Relaxed structures from a DFT study of the reaction O-HfCl3* + H2 → O-HfHCl2* + HCl (co-reactant's ligand exchange; following O-H* + HfCl4 → O-HfCl3* + HCl; the grafted Hf is bonded to one O and one OH of the surface) on α-cristobalite SiO2(101) with 4.9 single silanols per nm²

They can include metastable forms and reference structures, such as a clean host or a free molecule. Learned potentials proposed many of the starting structures, and made any amorphous part.

A slab (Cl3H15HfO64Si32), relaxed in r2SCAN+rVV10 with the first 40 atoms held:
115
Lattice="12.8567 0 0 -2.0524 12.6918 0 0 0 27.5" pbc="T T F"
H 7.08 2.814 6
H 3.353 5.987 6
H -0.375 9.16 6
H 8.755 12.333 6
H 1.73 0.184 6.474
H 10.859 3.357 6.474
H 7.132 6.53 6.474
H 3.405 9.703 6.474
O 5.86 1.102 7.332
O 2.133 4.275 7.332
O 11.262 7.448 7.332
O 7.535 10.621 7.332
Si 6.589 2.542 7.355
Si 2.862 5.715 7.355
Si -0.866 8.888 7.355
Si 8.264 12.061 7.355
Si 2.254 0.295 7.843
O 9.267 0.518 7.773
Si 11.383 3.467 7.843
O 5.539 3.691 7.773
Si 7.656 6.64 7.843
O 1.812 6.864 7.773
Si 3.929 9.813 7.843
O 10.941 10.037 7.773
O 0 2.816 7.898
O 9.129 5.989 7.898
O 5.402 9.162 7.898
O 1.675 12.335 7.898
Si 5.232 0.017 8.345
O 2.383 1.84 8.29
Si 1.505 3.19 8.345
O 11.512 5.013 8.29
Si 10.634 6.363 8.345
O 7.785 8.186 8.29
Si 6.907 9.536 8.345
O 4.058 11.358 8.29
O 7.806 2.577 8.414
O 4.078 5.75 8.414
O 0.351 8.923 8.414
O 9.481 12.096 8.414
Si 1.644 8.062 8.845
Si 9.105 1.719 8.857
O 10.408 2.673 8.865
Si 5.378 4.895 8.856
O 6.682 5.847 8.863
O 2.951 9.016 8.866
Si 10.783 11.238 8.854
O -0.775 12.197 8.861
O 5.227 0.657 9.83
O 1.528 3.832 9.82
O 10.649 7.001 9.825
O 6.967 10.165 9.827
O 1.399 7.457 10.32
O 8.909 1.155 10.364
O 5.185 4.366 10.372
O 10.623 10.663 10.353
O 0.066 2.157 11.222
O 5.5 8.482 11.204
Si 4.57 0.41 11.281
Si 0.849 3.574 11.255
O 9.239 5.312 11.253
Si 9.998 6.746 11.276
Si 6.31 9.883 11.266
O 1.731 11.687 11.259
O -0.173 4.775 11.589
O 8.97 7.94 11.623
O 5.274 11.088 11.583
O 3.585 1.621 11.678
Si 1.911 7.647 11.839
Si 9.392 1.341 11.902
Si 5.66 4.564 11.911
Si 11.085 10.874 11.894
O 3.388 7.013 11.995
O 10.869 0.743 12.128
O 7.131 3.951 12.129
O 2.058 9.212 12.201
O -0.304 10.255 12.17
O 9.474 2.897 12.319
Si 4.895 7.481 12.324
O -1.653 12.442 12.263
O 5.766 0.381 12.379
Si 12.417 1.123 12.372
O 2.006 3.593 12.38
Si 8.679 4.301 12.397
O 5.759 6.119 12.355
O 11.17 6.777 12.388
O 7.434 9.887 12.421
Si 1.255 10.602 12.371
Si -0.388 5.888 12.75
Si 5.036 12.221 12.699
O 8.356 0.508 12.843
Si 3.339 2.78 12.793
O 0.9 6.87 12.831
Si 8.787 9.06 12.791
O 10.015 10.11 12.821
O 4.614 3.77 12.852
O 5.008 8.354 13.699
O -0.225 1.824 13.825
O 1.648 11.207 13.822
O 8.865 5.008 13.851
H 4.991 10.462 14.111
O 4.668 11.383 14.101
H 0.638 1.704 14.243
O 2.984 2.158 14.245
H 9.759 5.017 14.217
O -0.733 5.162 14.161
O 8.663 8.374 14.243
H -0.381 4.277 14.31
H 8.487 7.429 14.288
H 4.615 8.049 14.523
H 3.709 1.931 14.845
Hf 2.707 11.565 15.38
Cl 5.647 1.072 15.631
Cl 3.601 9.6 16.333
Cl 0.965 11.874 16.893

A slab (Cl3H17HfO64Si32), relaxed in r2SCAN+rVV10 with the first 40 atoms held:
117
Lattice="12.8567 0 0 -2.0524 12.6918 0 0 0 27.5" pbc="T T F"
H 7.08 2.814 6
H 3.353 5.987 6
H -0.375 9.16 6
H 8.755 12.333 6
H 1.73 0.184 6.474
H 10.859 3.357 6.474
H 7.132 6.53 6.474
H 3.405 9.703 6.474
O 5.86 1.102 7.332
O 2.133 4.275 7.332
O 11.262 7.448 7.332
O 7.535 10.621 7.332
Si 6.589 2.542 7.355
Si 2.862 5.715 7.355
Si -0.866 8.888 7.355
Si 8.264 12.061 7.355
Si 2.254 0.295 7.843
O 9.267 0.518 7.773
Si 11.383 3.467 7.843
O 5.539 3.691 7.773
Si 7.656 6.64 7.843
O 1.812 6.864 7.773
Si 3.929 9.813 7.843
O 10.941 10.037 7.773
O 0 2.816 7.898
O 9.129 5.989 7.898
O 5.402 9.162 7.898
O 1.675 12.335 7.898
Si 5.232 0.017 8.345
O 2.383 1.84 8.29
Si 1.505 3.19 8.345
O 11.512 5.013 8.29
Si 10.634 6.363 8.345
O 7.785 8.186 8.29
Si 6.907 9.536 8.345
O 4.058 11.358 8.29
O 7.806 2.577 8.414
O 4.078 5.75 8.414
O 0.351 8.923 8.414
O 9.481 12.096 8.414
Si 1.645 8.062 8.845
Si 9.105 1.719 8.857
O 10.408 2.672 8.865
Si 5.378 4.896 8.856
O 6.682 5.847 8.863
O 2.952 9.016 8.867
Si 10.783 11.238 8.854
O -0.774 12.197 8.861
O 5.226 0.657 9.83
O 1.528 3.833 9.82
O 10.649 7.002 9.824
O 6.966 10.165 9.828
O 1.399 7.457 10.32
O 8.909 1.154 10.364
O 5.186 4.366 10.372
O 10.623 10.663 10.354
O 0.066 2.157 11.22
O 5.497 8.484 11.206
Si 4.569 0.411 11.282
Si 0.848 3.575 11.254
O 9.236 5.314 11.252
Si 9.997 6.747 11.274
Si 6.309 9.885 11.267
O 1.731 11.687 11.26
O -0.176 4.776 11.586
O 8.969 7.942 11.622
O 5.273 11.09 11.583
O 3.584 1.621 11.678
Si 1.909 7.646 11.839
Si 9.392 1.343 11.902
Si 5.659 4.564 11.911
Si 11.084 10.875 11.894
O 3.386 7.013 11.996
O 10.868 0.744 12.13
O 7.13 3.953 12.134
O 2.056 9.212 12.201
O -0.305 10.256 12.171
O 9.474 2.899 12.316
Si 4.893 7.482 12.324
O -1.653 12.443 12.262
O 5.765 0.383 12.379
Si 12.417 1.124 12.371
O 2.005 3.595 12.378
Si 8.679 4.303 12.397
O 5.757 6.12 12.354
O 11.168 6.777 12.387
O 7.433 9.889 12.421
Si 1.254 10.603 12.372
Si -0.39 5.888 12.748
Si 5.036 12.224 12.699
O 8.355 0.51 12.843
Si 3.337 2.781 12.792
O 0.898 6.869 12.83
Si 8.786 9.061 12.79
O 10.014 10.111 12.822
O 4.612 3.771 12.851
O 5.006 8.354 13.701
O -0.223 1.827 13.824
O 1.649 11.207 13.822
O 8.87 5.01 13.85
H 4.994 10.467 14.116
O 4.668 11.387 14.103
H 0.643 1.713 14.237
O 2.978 2.161 14.244
H 9.767 5.019 14.212
O -0.738 5.159 14.158
O 8.66 8.373 14.242
H -0.389 4.273 14.306
H 8.496 7.426 14.285
H 4.615 8.047 14.525
H 3.702 1.93 14.844
Hf 2.707 11.566 15.381
Cl 5.642 1.075 15.631
Cl 3.608 9.604 16.336
Cl 0.966 11.87 16.895
H -1.056 8.003 20.932
H -0.346 7.84 21.071

A slab (Cl3H17HfO64Si32), relaxed in r2SCAN+rVV10 with the first 40 atoms held:
117
Lattice="12.8567 0 0 -2.0524 12.6918 0 0 0 27.5" pbc="T T F"
H 7.08 2.814 6
H 3.353 5.987 6
H -0.375 9.16 6
H 8.755 12.333 6
H 1.73 0.184 6.474
H 10.859 3.357 6.474
H 7.132 6.53 6.474
H 3.405 9.703 6.474
O 5.86 1.102 7.332
O 2.133 4.275 7.332
O 11.262 7.448 7.332
O 7.535 10.621 7.332
Si 6.589 2.542 7.355
Si 2.862 5.715 7.355
Si -0.866 8.888 7.355
Si 8.264 12.061 7.355
Si 2.254 0.295 7.843
O 9.267 0.518 7.773
Si 11.383 3.467 7.843
O 5.539 3.691 7.773
Si 7.656 6.64 7.843
O 1.812 6.864 7.773
Si 3.929 9.813 7.843
O 10.941 10.037 7.773
O 0 2.816 7.898
O 9.129 5.989 7.898
O 5.402 9.162 7.898
O 1.675 12.335 7.898
Si 5.232 0.017 8.345
O 2.383 1.84 8.29
Si 1.505 3.19 8.345
O 11.512 5.013 8.29
Si 10.634 6.363 8.345
O 7.785 8.186 8.29
Si 6.907 9.536 8.345
O 4.058 11.358 8.29
O 7.806 2.577 8.414
O 4.078 5.75 8.414
O 0.351 8.923 8.414
O 9.481 12.096 8.414
Si 1.645 8.063 8.845
Si 9.105 1.719 8.857
O 10.408 2.673 8.865
Si 5.378 4.895 8.856
O 6.682 5.847 8.863
O 2.952 9.016 8.866
Si 10.783 11.238 8.854
O -0.774 12.197 8.861
O 5.23 0.659 9.829
O 1.528 3.831 9.82
O 10.647 7.002 9.825
O 6.963 10.165 9.827
O 1.4 7.458 10.32
O 8.911 1.152 10.363
O 5.185 4.361 10.37
O 10.625 10.661 10.352
O 0.07 2.155 11.226
O 5.503 8.481 11.211
Si 4.575 0.409 11.281
Si 0.853 3.573 11.257
O 9.244 5.311 11.256
Si 10.001 6.746 11.278
Si 6.312 9.883 11.269
O 1.743 11.682 11.255
O -0.169 4.774 11.593
O 8.971 7.937 11.633
O 5.275 11.086 11.591
O 3.585 1.614 11.679
Si 1.917 7.644 11.838
Si 9.4 1.34 11.9
Si 5.665 4.556 11.907
Si 11.093 10.872 11.891
O 3.393 7.007 11.989
O 10.874 0.737 12.126
O 7.137 3.943 12.122
O 2.067 9.209 12.202
O -0.295 10.253 12.162
O 9.484 2.895 12.315
O 5.765 6.112 12.35
Si 4.9 7.473 12.325
O -1.644 12.44 12.26
O 5.771 0.385 12.379
Si 12.423 1.118 12.373
O 2.013 3.593 12.379
Si 8.683 4.297 12.396
O 11.177 6.778 12.386
O 7.441 9.89 12.417
Si 1.264 10.6 12.368
Si 5.041 12.225 12.701
O 8.363 0.509 12.843
Si 3.343 2.776 12.793
O 4.621 3.763 12.85
Si -0.383 5.89 12.751
O 0.907 6.869 12.832
Si 8.793 9.065 12.794
O 10.026 10.107 12.821
O 5.012 8.332 13.708
O -0.221 1.815 13.828
O 1.655 11.21 13.816
O 8.86 4.998 13.853
O 4.67 11.402 14.111
H 0.64 1.69 14.249
O 2.988 2.158 14.247
H 9.755 5.02 14.217
O -0.731 5.168 14.164
H 5.021 10.494 14.153
H -0.371 4.289 14.324
H 8.454 7.453 14.304
O 8.671 8.389 14.252
H 4.615 8.019 14.526
H 3.715 1.942 14.849
H 7.94 11.759 14.86
H 8.104 11.14 15.239
Hf 2.7 11.584 15.38
Cl 5.645 1.088 15.641
Cl 3.603 9.634 16.352
Cl 0.94 11.9 16.871

A slab (Cl3H17HfO64Si32), relaxed in r2SCAN+rVV10 with the first 40 atoms held:
117
Lattice="12.8567 0 0 -2.0524 12.6918 0 0 0 27.5" pbc="T T F"
H 7.08 2.814 6
H 3.353 5.987 6
H -0.375 9.16 6
H 8.755 12.333 6
H 1.73 0.184 6.474
H 10.859 3.357 6.474
H 7.132 6.53 6.474
H 3.405 9.703 6.474
O 5.86 1.102 7.332
O 2.133 4.275 7.332
O 11.262 7.448 7.332
O 7.535 10.621 7.332
Si 6.589 2.542 7.355
Si 2.862 5.715 7.355
Si -0.866 8.888 7.355
Si 8.264 12.061 7.355
Si 2.254 0.295 7.843
O 9.267 0.518 7.773
Si 11.383 3.467 7.843
O 5.539 3.691 7.773
Si 7.656 6.64 7.843
O 1.812 6.864 7.773
Si 3.929 9.813 7.843
O 10.941 10.037 7.773
O 0 2.816 7.898
O 9.129 5.989 7.898
O 5.402 9.162 7.898
O 1.675 12.335 7.898
Si 5.232 0.017 8.345
O 2.383 1.84 8.29
Si 1.505 3.19 8.345
O 11.512 5.013 8.29
Si 10.634 6.363 8.345
O 7.785 8.186 8.29
Si 6.907 9.536 8.345
O 4.058 11.358 8.29
O 7.806 2.577 8.414
O 4.078 5.75 8.414
O 0.351 8.923 8.414
O 9.481 12.096 8.414
Si 1.645 8.063 8.845
Si 9.105 1.718 8.858
O 10.408 2.672 8.865
Si 5.378 4.896 8.856
O 6.682 5.847 8.863
O 2.952 9.016 8.867
Si 10.783 11.238 8.854
O -0.774 12.197 8.861
O 5.225 0.656 9.831
O 1.528 3.834 9.819
O 10.648 7.001 9.825
O 6.967 10.166 9.827
O 1.399 7.46 10.321
O 8.909 1.153 10.364
O 5.185 4.364 10.372
O 10.624 10.663 10.353
O 0.067 2.156 11.219
O 5.503 8.479 11.199
Si 4.571 0.41 11.283
Si 0.848 3.575 11.253
O 9.237 5.312 11.254
Si 9.997 6.746 11.276
Si 6.311 9.882 11.265
O 1.732 11.686 11.262
O -0.176 4.775 11.586
O 8.97 7.94 11.624
O 5.272 11.084 11.585
O 3.585 1.618 11.681
Si 1.91 7.647 11.84
Si 9.393 1.34 11.902
Si 5.659 4.562 11.911
Si 11.085 10.875 11.894
O 3.387 7.015 11.996
O 10.87 0.743 12.128
O 7.13 3.949 12.132
O 2.056 9.213 12.207
O -0.305 10.256 12.172
O 9.473 2.896 12.318
Si 4.896 7.481 12.32
O -1.652 12.444 12.262
O 5.769 0.38 12.377
Si 12.418 1.124 12.37
O 2.006 3.596 12.376
Si 8.678 4.3 12.398
O 5.758 6.118 12.353
O 11.17 6.777 12.387
O 7.433 9.887 12.42
Si 1.254 10.603 12.375
Si -0.389 5.887 12.748
Si 5.037 12.219 12.7
O 8.358 0.504 12.843
Si 3.336 2.781 12.793
O 0.899 6.868 12.83
Si 8.788 9.061 12.791
O 10.014 10.113 12.821
O 4.612 3.769 12.851
O 5.014 8.355 13.694
O -0.222 1.828 13.823
O 1.647 11.211 13.825
O 8.866 5.005 13.852
H 4.991 10.456 14.106
O 4.671 11.379 14.103
H 0.646 1.718 14.233
O 2.97 2.165 14.245
H 9.763 5.021 14.212
O -0.736 5.158 14.158
O 8.667 8.377 14.245
H -0.39 4.269 14.302
H 8.479 7.434 14.291
H 4.595 8.068 14.512
H 3.694 1.918 14.839
Hf 2.711 11.553 15.381
Cl 5.634 1.073 15.603
Cl 3.572 9.548 16.288
Cl 0.978 11.86 16.907
H 4.459 12.071 18.509
H 3.742 12.093 18.703

A slab (Cl2H16HfO64Si32), relaxed in r2SCAN+rVV10 with the first 40 atoms held:
115
Lattice="12.8567 0 0 -2.0524 12.6918 0 0 0 27.5" pbc="T T F"
H 7.08 2.814 6
H 3.353 5.987 6
H -0.375 9.16 6
H 8.755 12.333 6
H 1.73 0.184 6.474
H 10.859 3.357 6.474
H 7.132 6.53 6.474
H 3.405 9.703 6.474
O 5.86 1.102 7.332
O 2.133 4.275 7.332
O 11.262 7.448 7.332
O 7.535 10.621 7.332
Si 6.589 2.542 7.355
Si 2.862 5.715 7.355
Si -0.866 8.888 7.355
Si 8.264 12.061 7.355
Si 2.254 0.295 7.843
O 9.267 0.518 7.773
Si 11.383 3.467 7.843
O 5.539 3.691 7.773
Si 7.656 6.64 7.843
O 1.812 6.864 7.773
Si 3.929 9.813 7.843
O 10.941 10.037 7.773
O 0 2.816 7.898
O 9.129 5.989 7.898
O 5.402 9.162 7.898
O 1.675 12.335 7.898
Si 5.232 0.017 8.345
O 2.383 1.84 8.29
Si 1.505 3.19 8.345
O 11.512 5.013 8.29
Si 10.634 6.363 8.345
O 7.785 8.186 8.29
Si 6.907 9.536 8.345
O 4.058 11.358 8.29
O 7.806 2.577 8.414
O 4.078 5.75 8.414
O 0.351 8.923 8.414
O 9.481 12.096 8.414
Si 1.645 8.062 8.845
Si 9.106 1.72 8.855
O 10.408 2.673 8.865
Si 5.379 4.895 8.854
O 6.682 5.849 8.863
O 2.951 9.016 8.866
Si 10.782 11.238 8.852
O -0.774 12.195 8.863
O 5.235 0.658 9.827
O 1.539 3.819 9.829
O 10.656 7.009 9.82
O 6.941 10.164 9.833
O 1.404 7.448 10.317
O 10.602 10.661 10.347
O 8.916 1.154 10.361
O 5.193 4.354 10.365
O 0.092 2.143 11.237
O 9.249 5.314 11.237
O 5.499 8.488 11.238
Si 4.576 0.41 11.275
Si 0.875 3.56 11.272
Si 10.009 6.746 11.271
Si 6.31 9.888 11.288
O 1.757 11.677 11.26
O -0.151 4.761 11.606
O 8.978 7.934 11.626
O 5.283 11.092 11.644
O 3.581 1.613 11.659
Si 1.926 7.633 11.833
Si 9.418 1.351 11.891
Si 5.678 4.549 11.899
Si 11.091 10.857 11.88
O 3.4 6.993 11.989
O 10.886 0.732 12.115
O 7.153 3.937 12.112
O -0.297 10.224 12.107
O 2.076 9.201 12.189
O 9.514 2.907 12.298
O 5.777 6.104 12.341
Si 4.904 7.462 12.34
Si 1.254 10.579 12.348
O -1.635 12.421 12.263
O 5.774 0.412 12.37
Si 12.436 1.102 12.376
O 2.025 3.575 12.408
Si 8.698 4.3 12.381
O 11.184 6.77 12.379
O 7.455 9.893 12.421
Si 5.046 12.269 12.712
O 8.373 0.544 12.844
Si 3.365 2.757 12.798
O 4.639 3.75 12.839
Si -0.375 5.885 12.753
O 0.913 6.866 12.832
Si 8.799 9.054 12.793
O 10.037 10.093 12.826
O 5.014 8.297 13.733
O -0.22 1.786 13.839
O 8.88 5.004 13.837
O 1.587 11.173 13.816
H 9.776 5.018 14.2
O -0.734 5.177 14.17
O 8.669 8.37 14.246
O 4.661 11.537 14.168
H 0.633 1.649 14.269
O 3.062 2.115 14.25
H 8.487 7.426 14.29
H 5.1 10.689 14.347
H -0.353 4.311 14.351
H 4.651 7.966 14.559
H 3.799 1.709 14.741
H 5.189 0.698 15.217
Hf 2.662 11.604 15.339
Cl 3.778 9.809 16.442
Cl 1.051 12.148 16.92

A slab (Cl2H16HfO64Si32), relaxed in r2SCAN+rVV10 with the first 40 atoms held:
115
Lattice="12.8567 0 0 -2.0524 12.6918 0 0 0 27.5" pbc="T T F"
H 7.08 2.814 6
H 3.353 5.987 6
H -0.375 9.16 6
H 8.755 12.333 6
H 1.73 0.184 6.474
H 10.859 3.357 6.474
H 7.132 6.53 6.474
H 3.405 9.703 6.474
O 5.86 1.102 7.332
O 2.133 4.275 7.332
O 11.262 7.448 7.332
O 7.535 10.621 7.332
Si 6.589 2.542 7.355
Si 2.862 5.715 7.355
Si -0.866 8.888 7.355
Si 8.264 12.061 7.355
Si 2.254 0.295 7.843
O 9.267 0.518 7.773
Si 11.383 3.467 7.843
O 5.539 3.691 7.773
Si 7.656 6.64 7.843
O 1.812 6.864 7.773
Si 3.929 9.813 7.843
O 10.941 10.037 7.773
O 0 2.816 7.898
O 9.129 5.989 7.898
O 5.402 9.162 7.898
O 1.675 12.335 7.898
Si 5.232 0.017 8.345
O 2.383 1.84 8.29
Si 1.505 3.19 8.345
O 11.512 5.013 8.29
Si 10.634 6.363 8.345
O 7.785 8.186 8.29
Si 6.907 9.536 8.345
O 4.058 11.358 8.29
O 7.806 2.577 8.414
O 4.078 5.75 8.414
O 0.351 8.923 8.414
O 9.481 12.096 8.414
Si 1.644 8.061 8.845
Si 9.106 1.72 8.856
O 10.408 2.674 8.865
Si 5.378 4.896 8.857
O 6.682 5.847 8.862
O 2.951 9.016 8.866
Si 10.782 11.238 8.853
O -0.774 12.196 8.862
O 5.228 0.646 9.836
O 1.531 3.834 9.819
O 10.648 7.005 9.823
O 6.966 10.162 9.828
O 1.398 7.447 10.315
O 8.914 1.157 10.363
O 5.189 4.372 10.375
O 10.611 10.665 10.352
O 0.072 2.157 11.216
O 9.223 5.326 11.245
O 5.487 8.493 11.214
Si 4.568 0.412 11.288
Si 0.851 3.577 11.253
Si 9.991 6.755 11.271
Si 6.304 9.89 11.267
O 1.719 11.695 11.281
O -0.178 4.775 11.584
O 8.968 7.953 11.617
O 5.278 11.107 11.573
O 3.592 1.634 11.672
Si 1.902 7.644 11.835
Si 9.397 1.356 11.899
Si 5.657 4.577 11.916
Si 11.075 10.876 11.891
O 3.379 7.014 12.006
O 10.871 0.757 12.136
O 7.127 3.963 12.143
O 2.047 9.212 12.183
O -0.319 10.245 12.158
O 9.476 2.913 12.306
Si 4.883 7.492 12.334
O -1.654 12.444 12.26
O 5.76 0.382 12.393
Si 12.423 1.128 12.37
O 2.003 3.596 12.383
Si 8.677 4.314 12.396
O 5.755 6.133 12.358
O 11.161 6.776 12.386
O 7.423 9.891 12.426
Si 1.236 10.595 12.377
Si -0.396 5.887 12.745
Si 5.044 12.236 12.693
O 8.356 0.53 12.84
Si 3.34 2.787 12.793
O 0.889 6.871 12.829
Si 8.779 9.065 12.79
O 10.002 10.121 12.823
O 4.609 3.783 12.855
O 4.991 8.365 13.711
O -0.21 1.832 13.822
O 8.878 5.02 13.848
O 1.608 11.166 13.844
H 5.033 10.476 14.117
O 4.703 11.395 14.1
H 0.668 1.741 14.217
O 2.987 2.155 14.241
H 9.777 5.029 14.204
O -0.746 5.157 14.154
O 8.655 8.373 14.239
H -0.399 4.269 14.299
H 8.495 7.425 14.282
H 4.516 8.112 14.509
H 3.714 1.877 14.82
Hf 2.771 11.429 15.349
H 3.652 9.851 15.727
Cl 5.544 0.983 15.766
Cl 1.342 11.123 17.149

A slab (Cl2H16HfO64Si32), relaxed in r2SCAN+rVV10 with the first 40 atoms held:
115
Lattice="12.8567 0 0 -2.0524 12.6918 0 0 0 27.5" pbc="T T F"
H 7.08 2.814 6
H 3.353 5.987 6
H -0.375 9.16 6
H 8.755 12.333 6
H 1.73 0.184 6.474
H 10.859 3.357 6.474
H 7.132 6.53 6.474
H 3.405 9.703 6.474
O 5.86 1.102 7.332
O 2.133 4.275 7.332
O 11.262 7.448 7.332
O 7.535 10.621 7.332
Si 6.589 2.542 7.355
Si 2.862 5.715 7.355
Si -0.866 8.888 7.355
Si 8.264 12.061 7.355
Si 2.254 0.294 7.843
O 9.266 0.518 7.774
Si 11.383 3.467 7.843
O 5.539 3.691 7.774
Si 7.656 6.64 7.843
O 1.812 6.864 7.774
Si 3.929 9.813 7.843
O 10.942 10.037 7.774
O 0 2.816 7.898
O 9.129 5.989 7.898
O 5.402 9.162 7.898
O 1.675 12.335 7.898
Si 5.232 0.017 8.345
O 2.383 1.84 8.29
Si 1.505 3.19 8.345
O 11.512 5.013 8.29
Si 10.634 6.363 8.345
O 7.785 8.186 8.29
Si 6.907 9.536 8.345
O 4.058 11.358 8.29
O 7.806 2.577 8.414
O 4.078 5.75 8.414
O 0.351 8.923 8.414
O 9.48 12.096 8.414
Si 1.645 8.062 8.845
Si 9.106 1.719 8.855
O 10.408 2.673 8.865
Si 5.378 4.895 8.854
O 6.681 5.848 8.863
O 2.951 9.017 8.867
Si 10.782 11.238 8.851
O -0.774 12.195 8.863
O 5.239 0.661 9.825
O 1.539 3.822 9.828
O 10.653 7.008 9.822
O 6.939 10.165 9.833
O 1.411 7.448 10.318
O 10.606 10.658 10.346
O 8.919 1.149 10.359
O 5.188 4.347 10.361
O 0.096 2.151 11.243
O 5.512 8.484 11.246
Si 4.583 0.412 11.274
Si 0.88 3.567 11.275
O 9.255 5.319 11.252
Si 10.014 6.751 11.278
Si 6.316 9.888 11.292
O 1.767 11.677 11.257
O -0.141 4.768 11.614
O 8.985 7.94 11.637
O 3.584 1.611 11.661
O 5.286 11.089 11.654
Si 1.938 7.635 11.832
Si 9.43 1.349 11.886
Si 5.685 4.537 11.892
Si -1.753 10.859 11.875
O 3.41 6.991 11.989
O 10.897 0.726 12.107
O 7.159 3.919 12.09
O -0.285 10.222 12.098
O 2.093 9.203 12.184
O -1.618 12.424 12.249
O 9.527 2.905 12.29
O 5.79 6.093 12.33
Si 4.917 7.45 12.341
Si 1.266 10.578 12.342
O 5.781 0.415 12.369
Si 12.445 1.1 12.374
O 2.035 3.581 12.406
Si 8.699 4.29 12.381
O 11.194 6.777 12.38
O 7.465 9.899 12.421
Si 5.054 12.274 12.715
O 8.384 0.545 12.842
Si 3.37 2.757 12.798
O 4.649 3.743 12.84
Si -0.365 5.896 12.758
O 0.925 6.875 12.834
Si 8.813 9.067 12.797
O 10.051 10.103 12.827
O 5.037 8.266 13.744
O -0.215 1.768 13.843
O 8.85 4.975 13.847
O 1.596 11.172 13.812
H 9.74 5.024 14.217
O -0.722 5.199 14.181
O 4.668 11.564 14.181
H 0.639 1.63 14.273
O 3.063 2.118 14.251
H 8.367 7.506 14.332
O 8.706 8.402 14.262
H -0.313 4.353 14.388
H 5.14 10.745 14.401
H 4.634 7.947 14.555
H 3.798 1.704 14.74
H 5.163 0.707 15.223
Hf 2.658 11.609 15.341
Cl 3.797 9.83 16.447
Cl 1.032 12.124 16.916

A slab (Cl2H16HfO64Si32), relaxed in r2SCAN+rVV10 with the first 40 atoms held:
115
Lattice="12.8567 0 0 -2.0524 12.6918 0 0 0 27.5" pbc="T T F"
H 7.08 2.814 6
H 3.353 5.987 6
H -0.375 9.16 6
H 8.755 12.333 6
H 1.73 0.184 6.474
H 10.859 3.357 6.474
H 7.132 6.53 6.474
H 3.405 9.703 6.474
O 5.86 1.102 7.332
O 2.133 4.275 7.332
O 11.262 7.448 7.332
O 7.535 10.621 7.332
Si 6.589 2.542 7.355
Si 2.862 5.715 7.355
Si -0.866 8.888 7.355
Si 8.264 12.061 7.355
Si 2.254 0.295 7.843
O 9.267 0.518 7.773
Si 11.383 3.467 7.843
O 5.539 3.691 7.773
Si 7.656 6.64 7.843
O 1.812 6.864 7.773
Si 3.929 9.813 7.843
O 10.941 10.037 7.773
O 0 2.816 7.898
O 9.129 5.989 7.898
O 5.402 9.162 7.898
O 1.675 12.335 7.898
Si 5.232 0.017 8.345
O 2.383 1.84 8.29
Si 1.505 3.19 8.345
O 11.512 5.013 8.29
Si 10.634 6.363 8.345
O 7.785 8.186 8.29
Si 6.907 9.536 8.345
O 4.058 11.358 8.29
O 7.806 2.577 8.414
O 4.078 5.75 8.414
O 0.351 8.923 8.414
O 9.481 12.096 8.414
Si 1.645 8.062 8.844
Si 9.106 1.719 8.856
O 10.408 2.673 8.864
Si 5.378 4.896 8.857
O 6.682 5.848 8.863
O 2.951 9.016 8.867
Si 10.782 11.238 8.853
O -0.774 12.196 8.861
O 5.23 0.646 9.836
O 1.53 3.831 9.821
O 10.648 7.007 9.821
O 6.965 10.163 9.828
O 1.4 7.447 10.315
O 8.912 1.155 10.362
O 5.189 4.368 10.373
O 10.614 10.662 10.351
O 0.072 2.159 11.225
O 9.232 5.325 11.247
O 5.489 8.495 11.217
Si 4.57 0.413 11.288
Si 0.853 3.577 11.259
Si 9.994 6.756 11.271
Si 6.306 9.892 11.268
O 1.722 11.696 11.282
O -0.17 4.778 11.593
O 8.968 7.951 11.62
O 5.279 11.107 11.577
O 3.594 1.635 11.668
Si 1.909 7.646 11.833
Si 9.401 1.353 11.896
Si 5.663 4.572 11.912
Si 11.081 10.872 11.89
O 3.384 7.012 12.001
O 10.873 0.747 12.126
O 7.134 3.958 12.135
O 2.057 9.214 12.179
O -0.313 10.242 12.156
O 9.485 2.91 12.303
Si 4.889 7.487 12.332
O -1.648 12.441 12.255
O 5.762 0.386 12.393
Si 12.423 1.121 12.371
O 2.008 3.595 12.387
Si 8.683 4.31 12.394
O 5.761 6.129 12.351
O 11.167 6.783 12.382
O 7.427 9.894 12.425
Si 1.243 10.595 12.376
Si -0.392 5.895 12.748
Si 5.046 12.239 12.694
O 8.359 0.531 12.84
Si 3.346 2.785 12.793
O 0.896 6.876 12.83
Si 8.783 9.066 12.791
O 10.008 10.119 12.823
O 4.616 3.782 12.853
O 4.996 8.351 13.714
O -0.22 1.814 13.828
O 8.878 5.013 13.848
O 1.615 11.165 13.844
H 5.037 10.488 14.133
O 4.703 11.404 14.104
H 0.649 1.705 14.236
O 3.005 2.151 14.242
H 9.777 5.028 14.204
O -0.75 5.177 14.161
O 8.659 8.379 14.243
H -0.375 4.307 14.334
H 8.483 7.434 14.289
H 4.547 8.071 14.517
H 3.738 1.889 14.821
Hf 2.77 11.446 15.353
H 3.658 9.881 15.748
Cl 5.556 0.995 15.774
Cl 1.33 11.149 17.146
